Relaxed point defects in LaPdSn (Pnma)

Each is one defect in a periodic cell, named by the atoms that it adds and removes. Nearby atoms may have rearranged, and its site needn't be the most stable one. Unless it was free, the lattice is the bulk crystal's, which may come from another functional.

One interstitial H atom (HLa12Pd12Sn12), relaxed in r2SCAN with the lattice free:
37
Lattice="0 14.3106 0.0001 -7.6967 -14.3106 -0.0026 0.0025 -14.3106 8.0474" pbc="T T T"
Sn -5.206 -10.747 0.709
Sn -5.257 -6.007 0.692
Sn -5.206 -1.266 0.709
Pd -2.275 -1.249 0.685
Pd -2.275 3.547 0.685
Pd -2.261 8.304 0.667
La -7.54 -8.37 1.602
La -7.54 -3.644 1.602
La -7.574 -13.162 1.7
La -3.698 -8.338 2.412
La -3.698 -3.675 2.412
La -3.674 1.149 2.406
Pd -6.141 -15.575 3.322
Pd -6.141 -10.749 3.322
Sn -1.391 -6.007 3.34
Sn -1.39 -1.275 3.325
Sn -1.39 3.572 3.325
Pd -6.118 -6.007 3.361
Sn -6.261 -17.916 4.742
Sn -6.153 -13.162 4.65
Sn -6.261 -8.408 4.742
Pd -1.485 -8.384 4.725
Pd -1.485 -3.629 4.725
Pd -1.584 1.149 4.695
La -3.917 -15.543 5.609
La -3.917 -10.781 5.609
La -3.937 -6.007 5.664
La -0.077 -10.907 6.446
La -0.092 -6.007 6.432
La -0.077 -1.106 6.446
Pd -5.311 -22.709 7.344
Pd -5.311 -17.925 7.344
Sn -2.376 -8.413 7.342
Sn -2.376 -3.6 7.342
H -7.13 -13.162 7.399
Pd -5.386 -13.162 7.369
Sn -2.5 -13.162 7.376
